Relaxed structures from a DFT study of Sr in place of Pb at the head-to-tail 90° domain wall on (101) in tetragonal PbTiO3

They can include metastable forms and reference structures, such as a clean host or a free molecule. Learned potentials proposed many of the starting structures, and made any amorphous part.

The defect with the wall at one place (O156Pb51SrTi52), relaxed in r2SCAN+rVV10:
260
Lattice="5.7218 7.7498 0 -5.7218 7.7498 0 3.587 -0.0001 37.0891" pbc="T T T"
O -4.183 5.813 0.399
O 1.538 5.813 0.398
O -4.183 9.688 0.399
O 1.538 9.688 0.399
O -1.312 1.938 0.455
O -1.312 5.813 0.456
O -1.312 9.689 0.456
O -1.312 13.563 0.455
O 0.138 3.876 1.823
O 0.137 7.751 1.823
O 5.86 7.751 1.823
O 0.138 11.625 1.823
Ti -0.055 1.938 2.081
Ti -0.055 5.813 2.081
Ti -0.055 9.688 2.081
Ti -0.055 13.563 2.08
Pb 2.705 3.876 2.211
Pb -3.017 7.751 2.211
Pb 2.705 7.751 2.211
Pb 2.705 11.626 2.211
O 1.486 1.938 3.259
O -1.375 5.813 3.273
O 1.486 5.813 3.259
O 4.347 5.813 3.273
O -1.375 9.688 3.273
O 1.486 9.688 3.259
O 4.347 9.688 3.273
O 1.486 13.563 3.259
O 2.802 3.876 4.677
O -2.919 7.751 4.677
O 2.802 7.751 4.677
O 2.802 11.626 4.677
Ti -3.17 5.813 4.945
Ti 2.552 5.813 4.945
Ti -3.17 9.688 4.945
Ti 2.552 9.688 4.945
Pb -0.427 3.876 5.056
Pb -0.427 7.751 5.056
Pb 5.295 7.751 5.056
Pb -0.427 11.626 5.056
O 1.244 1.938 6.124
O -1.609 5.813 6.118
O 1.244 5.813 6.124
O 4.113 5.813 6.118
O -1.609 9.688 6.118
O 1.244 9.688 6.124
O 4.113 9.688 6.118
O 1.244 13.563 6.124
O -0.305 3.876 7.543
O -0.305 7.751 7.543
O 5.417 7.751 7.543
O -0.305 11.626 7.543
Ti -0.561 1.938 7.805
Ti -0.561 5.813 7.805
Ti -0.561 9.688 7.805
Ti -0.561 13.563 7.805
Pb 2.179 3.876 7.923
Pb -3.543 7.751 7.923
Pb 2.179 7.751 7.922
Pb 2.179 11.626 7.923
O 1.007 1.938 8.977
O -1.87 5.813 8.985
O 1.007 5.813 8.976
O 3.852 5.813 8.985
O -1.869 9.688 8.985
O 1.007 9.688 8.976
O 3.852 9.688 8.985
O 1.007 13.563 8.977
O 2.308 3.876 10.403
O -3.414 7.751 10.403
O 2.307 7.751 10.402
O 2.308 11.626 10.403
Ti 2.064 1.938 10.666
Ti 2.064 5.813 10.665
Ti 2.064 9.688 10.665
Ti 2.064 13.563 10.666
Pb -0.923 3.876 10.776
Pb -0.923 7.751 10.776
Pb 4.798 7.751 10.776
Pb -0.923 11.625 10.776
O 0.748 1.938 11.848
O -2.097 5.813 11.834
O 0.748 5.813 11.848
O 3.625 5.813 11.833
O -2.097 9.688 11.834
O 0.748 9.688 11.848
O 3.625 9.688 11.833
O 0.748 13.563 11.848
O -0.778 3.876 13.244
O -0.777 7.751 13.244
O 4.944 7.751 13.244
O -0.778 11.626 13.244
Ti -0.957 5.813 13.522
Ti 4.765 5.813 13.522
Ti -0.957 9.688 13.522
Ti 4.765 9.688 13.522
Pb 1.787 3.876 13.606
Pb -3.935 7.751 13.608
Pb 1.787 7.75 13.605
Pb 1.787 11.626 13.606
O 0.554 1.938 14.658
O -2.317 5.814 14.717
O 0.555 5.813 14.657
O 3.405 5.813 14.716
O -2.317 9.687 14.717
O 0.555 9.689 14.657
O 3.405 9.688 14.716
O 0.554 13.563 14.658
O 1.954 3.875 16.083
O -3.77 7.75 16.084
O 1.953 7.75 16.082
O 1.954 11.626 16.083
Ti 2.144 1.938 16.342
Ti 2.144 5.813 16.339
Ti 2.144 9.688 16.339
Ti 2.144 13.563 16.342
Pb -0.616 3.873 16.47
Pb -0.617 7.751 16.469
Pb 5.105 7.75 16.474
Pb -0.616 11.628 16.47
O 0.603 1.938 17.518
O -2.26 5.816 17.536
O 0.602 5.812 17.515
O 3.463 5.812 17.533
O -2.26 9.685 17.536
O 0.602 9.689 17.515
O 3.463 9.689 17.533
O 0.603 13.562 17.518
O -0.713 3.876 18.935
O -0.71 7.75 18.933
O 5.012 7.75 18.938
O -0.713 11.625 18.935
Ti -0.461 5.812 19.202
Ti 5.26 5.812 19.208
Ti -0.461 9.688 19.202
Ti 5.26 9.689 19.208
Pb 2.517 3.882 19.315
Pb -3.202 7.75 19.313
Pb 2.515 7.75 19.317
Pb 2.516 11.618 19.315
O 0.851 1.939 20.383
O -2.016 5.818 20.384
O 0.853 5.809 20.373
O 3.7 5.811 20.379
O -2.016 9.683 20.384
O 0.853 9.692 20.373
O 3.7 9.69 20.378
O 0.851 13.561 20.383
O 2.391 3.874 21.806
O -3.342 7.75 21.823
O 2.391 7.75 21.795
O 2.391 11.626 21.806
Ti 2.638 1.939 22.053
Ti 2.64 5.815 22.068
Ti 2.64 9.686 22.068
Ti 2.638 13.561 22.053
Pb -0.095 3.881 22.193
Pb -0.097 7.75 22.184
Pb 5.596 7.75 22.172
Pb -0.094 11.62 22.193
O 1.079 1.92 23.23
O 1.065 5.813 23.22
O 3.949 5.823 23.247
O 1.065 9.688 23.22
O 3.949 9.678 23.247
O 1.079 13.581 23.23
O -1.815 5.864 23.277
O -1.815 9.636 23.277
O -0.225 3.875 24.645
O -0.222 7.75 24.65
O 5.531 7.75 24.643
O -0.225 11.625 24.645
Ti 0.005 5.833 24.933
Ti 5.737 5.807 24.915
Sr -2.832 7.75 24.927
Ti 0.005 9.667 24.932
Ti 5.737 9.693 24.915
Pb 2.996 3.877 25.051
Pb 2.988 7.75 25.056
Pb 2.996 11.624 25.051
O 1.365 1.898 26.05
O -1.534 5.802 26.095
O 1.334 5.828 26.094
O 4.192 5.82 26.097
O -1.534 9.699 26.095
O 1.334 9.673 26.094
O 4.192 9.681 26.097
O 1.365 13.603 26.05
O 2.865 3.878 27.506
O -2.848 7.75 27.527
O 2.877 7.75 27.52
O 2.865 11.623 27.506
Ti 3.139 1.917 27.759
Ti 3.129 5.809 27.783
Ti 3.129 9.692 27.783
Ti 3.139 13.584 27.76
Pb 0.39 3.88 27.902
Pb 0.385 7.751 27.899
Pb 6.111 7.75 27.9
Pb 0.391 11.621 27.902
O 1.554 1.943 28.934
O 1.561 5.811 28.948
O 1.561 9.689 28.948
O 1.554 13.557 28.934
O -1.287 5.816 28.955
O 4.432 5.807 28.966
O -1.287 9.685 28.955
O 4.432 9.694 28.966
O 0.262 3.878 30.371
O 0.266 7.75 30.376
O 5.985 7.75 30.368
O 0.262 11.623 30.371
Ti 0.519 5.815 30.64
Ti 6.241 5.812 30.629
Ti 0.519 9.686 30.64
Ti 6.241 9.689 30.629
Pb 3.5 3.871 30.75
Pb -2.224 7.751 30.749
Pb 3.5 11.63 30.75
Pb 3.501 7.75 30.756
O 1.83 1.938 31.807
O -1.047 5.813 31.808
O 1.83 5.812 31.816
O 4.676 5.813 31.807
O -1.047 9.687 31.808
O 1.83 9.689 31.816
O 4.676 9.688 31.807
O 1.83 13.563 31.807
O 3.373 3.874 33.233
O -2.35 7.75 33.232
O 3.373 7.75 33.233
O 3.373 11.627 33.233
Ti 3.617 1.937 33.496
Ti 3.617 5.812 33.494
Ti 3.617 9.689 33.494
Ti 3.617 13.564 33.496
Pb 0.882 3.875 33.606
Pb 0.883 7.75 33.609
Pb 6.603 7.75 33.604
Pb 0.882 11.626 33.606
O 2.053 1.938 34.66
O -0.79 5.814 34.68
O 2.055 5.812 34.662
O 4.932 5.812 34.679
O -0.79 9.687 34.68
O 2.055 9.688 34.662
O 4.932 9.689 34.679
O 2.053 13.563 34.66
O 0.736 3.875 36.073
O 0.737 7.75 36.074
O 6.457 7.75 36.072
O 0.736 11.626 36.073
Pb 3.89 3.876 36.436
Ti 0.913 5.813 36.351
Ti 6.634 5.813 36.351
Pb -1.831 7.751 36.437
Pb 3.89 7.75 36.435
Ti 0.913 9.688 36.351
Ti 6.634 9.688 36.351
Pb 3.89 11.625 36.436

The defect with the wall at one place (O156Pb51SrTi52), relaxed in r2SCAN+rVV10:
260
Lattice="5.7218 7.7498 0 -5.7218 7.7498 0 2.1353 -0.0001 37.0891" pbc="T T T"
O 1.115 1.939 0.39
O -1.735 5.814 0.45
O 1.116 5.813 0.391
O 3.988 5.813 0.448
O -1.735 9.687 0.45
O 1.116 9.688 0.391
O 3.988 9.689 0.448
O 1.115 13.563 0.39
O -0.284 3.876 1.816
O -0.282 7.751 1.817
O 5.438 7.751 1.815
O -0.284 11.625 1.816
Ti -0.475 1.938 2.072
Ti -0.475 5.813 2.075
Ti -0.475 9.688 2.075
Ti -0.475 13.563 2.072
Pb 2.285 3.878 2.203
Pb -3.437 7.751 2.202
Pb 2.285 7.751 2.206
Pb 2.285 11.623 2.203
O 1.067 1.939 3.248
O 1.067 13.562 3.248
O -1.793 5.816 3.269
O 1.067 5.813 3.251
O 3.928 5.812 3.266
O -1.793 9.685 3.269
O 1.066 9.688 3.251
O 3.928 9.689 3.266
O 2.382 3.875 4.668
O -3.342 7.751 4.666
O 2.379 7.751 4.671
O 2.382 11.626 4.668
Ti -3.592 5.813 4.935
Ti 2.131 5.812 4.941
Ti -3.592 9.689 4.935
Ti 2.13 9.689 4.941
Pb -0.848 3.869 5.049
Pb -0.851 7.751 5.046
Pb 4.875 7.751 5.05
Pb -0.848 11.633 5.049
O 0.816 1.943 6.107
O -2.037 5.818 6.117
O 0.818 5.812 6.116
O 3.69 5.811 6.112
O -2.037 9.683 6.117
O 0.818 9.689 6.116
O 3.69 9.69 6.112
O 0.816 13.559 6.107
O -0.723 3.877 7.54
O 5 7.751 7.528
O -0.723 11.624 7.54
O -0.711 7.751 7.556
Ti -0.971 1.936 7.801
Ti -0.97 5.812 7.786
Ti -0.97 9.689 7.786
Ti -0.971 13.565 7.801
Pb 1.763 3.87 7.926
Pb -3.956 7.751 7.917
Pb 1.794 7.75 7.905
Pb 1.763 11.631 7.926
O 0.603 1.938 8.953
O 0.589 5.831 8.964
O 3.441 5.823 8.98
O -2.238 5.865 9.011
O -2.238 9.636 9.011
O 0.589 9.67 8.964
O 3.441 9.678 8.98
O 0.603 13.563 8.953
O 1.894 3.875 10.379
O -3.831 7.75 10.384
O 1.86 7.75 10.377
O 1.893 11.625 10.379
Ti 1.653 5.807 10.648
Ti 1.653 9.693 10.648
Ti 1.663 1.917 10.666
Sr -1.222 7.75 10.661
Ti 1.663 13.583 10.666
Pb -1.328 3.874 10.785
Pb 4.402 7.75 10.789
Pb -1.327 11.627 10.785
O 0.334 1.923 11.827
O -2.52 5.802 11.829
O 3.198 5.82 11.831
O 0.304 5.853 11.783
O 0.304 9.647 11.783
O -2.52 9.699 11.829
O 3.198 9.681 11.831
O 0.334 13.578 11.827
O -1.197 3.873 13.239
O -1.197 11.628 13.239
O -1.206 7.75 13.26
O 4.514 7.75 13.253
Ti -1.47 5.834 13.493
Ti 4.261 5.809 13.516
Ti -1.47 9.667 13.493
Ti 4.262 9.692 13.516
Pb 1.278 3.871 13.635
Pb -4.438 7.75 13.632
Pb 1.279 7.75 13.633
Pb 1.278 11.63 13.635
O 0.108 1.939 14.681
O -2.767 5.815 14.688
O 0.115 5.808 14.668
O 2.958 5.807 14.699
O -2.766 9.685 14.688
O 0.115 9.693 14.668
O 2.958 9.694 14.699
O 0.108 13.561 14.681
O 1.407 3.873 16.104
O -4.318 7.75 16.109
O 1.406 7.75 16.102
O 1.408 11.628 16.104
Ti 1.151 1.936 16.373
Ti 1.151 5.812 16.362
Ti 1.15 9.689 16.362
Ti 1.151 13.564 16.373
Pb -1.83 3.88 16.483
Pb -1.828 7.75 16.482
Pb 3.89 7.75 16.489
Pb -1.83 11.621 16.483
O -0.161 1.939 17.549
O -3.005 5.813 17.541
O -0.16 5.813 17.54
O 2.716 5.813 17.54
O -3.005 9.687 17.541
O -0.16 9.688 17.54
O 2.715 9.688 17.54
O -0.161 13.562 17.549
O -1.703 3.876 18.965
O -1.701 7.75 18.965
O 4.019 7.75 18.966
O -1.703 11.624 18.965
Ti -1.946 5.814 19.229
Ti 3.775 5.812 19.227
Ti -1.946 9.687 19.229
Ti 3.775 9.689 19.227
Pb 0.789 3.876 19.339
Pb 0.79 7.75 19.337
Pb 6.509 7.75 19.341
Pb 0.788 11.625 19.339
O 2.461 1.937 20.413
O -0.383 5.813 20.393
O 2.46 5.812 20.412
O 5.338 5.812 20.395
O -0.383 9.688 20.393
O 2.46 9.688 20.412
O 5.338 9.688 20.395
O 2.46 13.563 20.413
O 0.935 3.876 21.806
O 0.935 7.75 21.805
O 6.656 7.75 21.807
O 0.935 11.625 21.806
Ti 0.758 1.938 22.084
Ti 0.759 5.813 22.084
Ti 0.759 9.688 22.084
Ti 0.758 13.562 22.084
Pb 3.503 3.876 22.169
Pb -2.219 7.75 22.169
Pb 3.503 7.75 22.168
Pb 3.503 11.625 22.169
O 2.267 1.938 23.221
O 2.268 5.813 23.22
O 2.267 9.688 23.22
O 2.267 13.563 23.221
O -0.604 5.813 23.277
O 5.118 5.813 23.277
O -0.604 9.688 23.276
O 5.118 9.688 23.277
O 3.668 3.876 24.645
O -2.054 7.75 24.645
O 3.669 7.75 24.645
O 3.668 11.625 24.645
Ti -1.86 5.813 24.902
Ti 3.861 5.813 24.903
Ti -1.861 9.688 24.902
Ti 3.861 9.688 24.903
Pb 1.101 3.875 25.033
Pb 1.101 7.75 25.033
Pb 6.823 7.75 25.032
Pb 1.101 11.625 25.033
O 2.32 1.938 26.081
O -0.541 5.813 26.095
O 2.32 5.813 26.081
O 5.181 5.813 26.095
O -0.541 9.688 26.095
O 2.32 9.688 26.081
O 5.181 9.688 26.095
O 2.32 13.563 26.081
O 1.004 3.876 27.499
O 1.004 7.75 27.499
O 6.726 7.75 27.499
O 1.004 11.625 27.499
Ti 1.254 1.938 27.767
Ti 1.254 5.813 27.767
Ti 1.254 9.688 27.767
Ti 1.254 13.563 27.767
Pb 4.233 3.876 27.878
Pb -1.489 7.751 27.878
Pb 4.233 7.75 27.879
Pb 4.233 11.625 27.879
O 2.563 1.938 28.946
O -0.306 5.813 28.94
O 2.563 5.813 28.946
O 5.416 5.813 28.94
O -0.306 9.688 28.94
O 2.563 9.688 28.946
O 5.416 9.688 28.94
O 2.563 13.563 28.946
O 4.111 3.876 30.364
O -1.611 7.75 30.364
O 4.111 7.75 30.365
O 4.111 11.625 30.364
Ti -1.354 5.813 30.627
Ti 4.368 5.813 30.627
Ti -1.354 9.688 30.627
Ti 4.368 9.688 30.627
Pb 1.627 3.876 30.745
Pb 1.628 7.75 30.745
Pb 7.349 7.751 30.744
Pb 1.628 11.625 30.745
O 2.8 1.938 31.798
O -0.046 5.813 31.807
O 2.8 5.813 31.799
O 5.676 5.813 31.807
O -0.046 9.688 31.807
O 2.8 9.688 31.799
O 5.676 9.688 31.807
O 2.8 13.563 31.798
O 1.499 3.876 33.225
O 1.499 7.751 33.225
O 7.221 7.751 33.225
O 1.499 11.625 33.225
Ti 1.743 1.938 33.488
Ti 1.743 5.813 33.488
Ti 1.743 9.688 33.488
Ti 1.743 13.563 33.488
Pb 4.73 3.875 33.598
Pb -0.992 7.751 33.598
Pb 4.73 7.75 33.598
Pb 4.73 11.626 33.598
O 3.059 1.938 34.67
O 0.181 5.813 34.656
O 3.059 5.813 34.671
O 5.903 5.813 34.655
O 0.181 9.688 34.656
O 3.059 9.688 34.671
O 5.903 9.688 34.655
O 3.059 13.563 34.67
O 4.584 3.876 36.066
O -1.138 7.751 36.066
O 4.584 7.751 36.066
O 4.584 11.626 36.066
Ti -0.96 5.813 36.344
Ti 4.761 5.813 36.344
Ti -0.96 9.688 36.344
Ti 4.761 9.688 36.344
Pb 2.017 3.876 36.429
Pb 2.018 7.751 36.43
Pb 7.74 7.751 36.427
Pb 2.018 11.625 36.429

The defect with the wall at one place (O156Pb51SrTi52), relaxed in r2SCAN+rVV10:
260
Lattice="5.7218 7.7498 0 -5.7218 7.7498 0 3.587 -0.0001 37.0891" pbc="T T T"
O -4.184 5.813 0.4
O 1.537 5.813 0.4
O -4.185 9.688 0.4
O 1.537 9.688 0.4
O -1.313 1.938 0.457
O -1.313 5.813 0.457
O -1.313 9.688 0.457
O -1.313 13.563 0.457
O 0.137 3.876 1.825
O 0.137 7.751 1.825
O 5.858 7.751 1.825
O 0.136 11.626 1.825
Ti -0.056 1.938 2.082
Ti -0.056 5.813 2.082
Ti -0.056 9.688 2.082
Ti -0.056 13.563 2.082
Pb 2.705 3.876 2.212
Pb -3.017 7.751 2.212
Pb 2.705 7.751 2.212
Pb 2.705 11.626 2.212
O 1.485 1.938 3.26
O -1.376 5.813 3.274
O 1.485 5.813 3.26
O 4.346 5.813 3.274
O -1.376 9.688 3.274
O 1.485 9.688 3.26
O 4.346 9.688 3.275
O 1.485 13.563 3.26
O 2.801 3.876 4.678
O -2.921 7.751 4.678
O 2.8 7.751 4.678
O 2.8 11.626 4.678
Ti -3.172 5.813 4.946
Ti 2.55 5.813 4.946
Ti -3.172 9.688 4.946
Ti 2.55 9.688 4.946
Pb -0.429 3.876 5.058
Pb -0.429 7.751 5.058
Pb 5.293 7.751 5.058
Pb -0.429 11.626 5.058
O 1.241 1.939 6.125
O -1.612 5.813 6.119
O 1.241 5.813 6.125
O 4.11 5.813 6.119
O -1.611 9.688 6.119
O 1.241 9.688 6.125
O 4.11 9.688 6.119
O 1.241 13.563 6.125
O -0.308 3.876 7.544
O -0.308 7.751 7.544
O 5.414 7.751 7.544
O -0.308 11.625 7.544
Ti -0.565 1.938 7.806
Ti -0.565 5.813 7.807
Ti -0.565 9.688 7.807
Ti -0.565 13.563 7.806
Pb 2.175 3.876 7.924
Pb -3.546 7.751 7.924
Pb 2.175 7.751 7.924
Pb 2.175 11.625 7.924
O 1.004 1.939 8.977
O -1.874 5.813 8.986
O 1.003 5.813 8.978
O 3.849 5.813 8.987
O -1.874 9.688 8.986
O 1.003 9.688 8.978
O 3.849 9.688 8.987
O 1.004 13.562 8.977
O 2.304 3.876 10.405
O -3.42 7.751 10.403
O 2.303 7.751 10.404
O 2.304 11.625 10.405
Ti 2.062 1.938 10.666
Ti 2.062 5.813 10.668
Ti 2.062 9.688 10.668
Ti 2.062 13.563 10.666
Pb -0.925 3.875 10.777
Pb -0.925 7.751 10.778
Pb 4.797 7.751 10.778
Pb -0.925 11.626 10.777
O 0.743 1.94 11.848
O -2.101 5.814 11.834
O 0.744 5.815 11.85
O 3.621 5.815 11.836
O -2.101 9.687 11.834
O 0.744 9.686 11.85
O 3.621 9.687 11.836
O 0.743 13.561 11.848
O -0.781 3.875 13.242
O -0.778 7.751 13.245
O 4.946 7.751 13.245
O -0.781 11.626 13.242
Ti -0.952 5.81 13.522
Ti 4.772 5.814 13.522
Ti -0.952 9.691 13.522
Ti 4.772 9.687 13.523
Pb 1.797 3.87 13.606
Pb -3.92 7.75 13.607
Pb 1.787 7.75 13.605
Pb 1.797 11.631 13.606
O 0.561 1.944 14.652
O -2.317 5.811 14.713
O 0.558 5.812 14.658
O 3.412 5.816 14.724
O -2.317 9.69 14.713
O 0.558 9.688 14.658
O 3.413 9.685 14.724
O 0.561 13.557 14.652
O 1.959 3.877 16.09
O -3.767 7.75 16.075
O 1.949 7.75 16.104
O 1.959 11.624 16.09
Ti 2.144 1.937 16.347
Ti 2.148 5.811 16.332
Ti 2.148 9.689 16.332
Ti 2.144 13.564 16.347
Pb -0.6 3.873 16.479
Pb -0.636 7.75 16.46
Pb 5.117 7.75 16.471
Pb -0.6 11.627 16.479
O 0.598 1.938 17.505
O -2.253 5.825 17.534
O 0.614 5.833 17.517
O -2.253 9.675 17.534
O 0.614 9.668 17.517
O 0.598 13.562 17.505
O 3.431 5.863 17.565
O 3.43 9.638 17.566
O -0.71 3.876 18.922
O -0.675 7.75 18.922
O 5.016 7.75 18.928
O -0.71 11.624 18.922
Ti -0.475 5.808 19.198
Ti 5.234 5.833 19.215
Sr 2.399 7.75 19.202
Ti -0.475 9.693 19.198
Ti 5.234 9.668 19.215
Pb 2.504 3.873 19.326
Pb -3.226 7.75 19.331
Pb 2.504 11.628 19.327
O 0.874 5.852 20.334
O 0.874 9.648 20.333
O 0.843 1.924 20.375
O -2.016 5.82 20.38
O 3.701 5.802 20.378
O -2.016 9.681 20.38
O 3.702 9.699 20.378
O 0.843 13.577 20.375
O 2.374 3.873 21.787
O -3.337 7.75 21.801
O 2.383 7.75 21.807
O 2.374 11.628 21.787
Ti 2.647 5.834 22.041
Ti 2.647 9.667 22.041
Ti 2.638 1.942 22.063
Ti 2.638 13.559 22.063
Pb -0.101 3.871 22.183
Pb -0.102 7.75 22.182
Pb 5.615 7.75 22.18
Pb -0.101 11.629 22.184
O 1.07 1.939 23.23
O -1.782 5.807 23.247
O 1.063 5.808 23.217
O 3.943 5.816 23.237
O -1.782 9.693 23.247
O 1.063 9.693 23.217
O 3.943 9.685 23.237
O 1.07 13.561 23.23
O -0.232 3.873 24.653
O -0.23 7.75 24.651
O 5.494 7.75 24.657
O -0.232 11.628 24.653
Ti 0.027 5.811 24.91
Ti 5.748 5.814 24.921
Ti 0.027 9.689 24.91
Ti 5.748 9.686 24.92
Pb 3.004 3.879 25.033
Pb -2.716 7.75 25.039
Pb 3.003 7.75 25.032
Pb 3.004 11.621 25.033
O 1.334 1.939 26.099
O -1.538 5.812 26.089
O 1.334 5.813 26.09
O 4.182 5.813 26.09
O -1.538 9.688 26.089
O 1.334 9.688 26.09
O 4.182 9.687 26.09
O 1.334 13.562 26.099
O 2.879 3.876 27.515
O -2.842 7.75 27.516
O 2.878 7.75 27.514
O 2.879 11.624 27.515
Ti 3.138 1.939 27.774
Ti 3.136 5.814 27.777
Ti 3.136 9.687 27.776
Ti 3.137 13.562 27.774
Pb 0.394 3.876 27.896
Pb 0.392 7.75 27.894
Pb 6.117 7.75 27.898
Pb 0.394 11.625 27.896
O 1.568 1.938 28.948
O 1.567 5.813 28.946
O 1.567 9.688 28.946
O 1.568 13.562 28.948
O -1.28 5.812 28.957
O 4.442 5.814 28.959
O -1.28 9.688 28.958
O 4.442 9.687 28.958
O 0.267 3.876 30.374
O 0.266 7.75 30.373
O 5.989 7.75 30.375
O 0.267 11.625 30.374
Ti 0.522 5.813 30.636
Ti 6.245 5.813 30.637
Ti 0.522 9.688 30.636
Ti 6.245 9.688 30.637
Pb 3.504 3.876 30.754
Pb -2.218 7.75 30.753
Pb 3.504 7.75 30.755
Pb 3.504 11.625 30.754
O 1.832 1.939 31.816
O -1.045 5.813 31.808
O 1.832 5.813 31.815
O 4.677 5.813 31.809
O -1.045 9.688 31.808
O 1.832 9.687 31.815
O 4.677 9.688 31.809
O 1.832 13.562 31.816
O 3.374 3.876 33.234
O -2.348 7.75 33.234
O 3.374 7.75 33.234
O 3.374 11.625 33.234
Ti 3.617 1.938 33.497
Ti 3.618 5.813 33.497
Ti 3.617 9.688 33.497
Ti 3.617 13.563 33.497
Pb 0.882 3.876 33.607
Pb 0.882 7.75 33.607
Pb 6.604 7.751 33.607
Pb 0.882 11.625 33.607
O 2.055 1.938 34.664
O -0.789 5.813 34.68
O 2.055 5.813 34.663
O 4.933 5.813 34.68
O -0.789 9.688 34.68
O 2.055 9.688 34.663
O 4.933 9.688 34.68
O 2.055 13.563 34.664
O 0.735 3.876 36.074
O 0.735 7.75 36.074
O 6.457 7.751 36.074
O 0.735 11.625 36.074
Pb 3.89 3.876 36.437
Ti 0.912 5.813 36.352
Ti 6.634 5.813 36.352
Pb -1.831 7.751 36.437
Pb 3.89 7.751 36.438
Ti 0.912 9.688 36.352
Ti 6.634 9.688 36.352
Pb 3.89 11.626 36.437
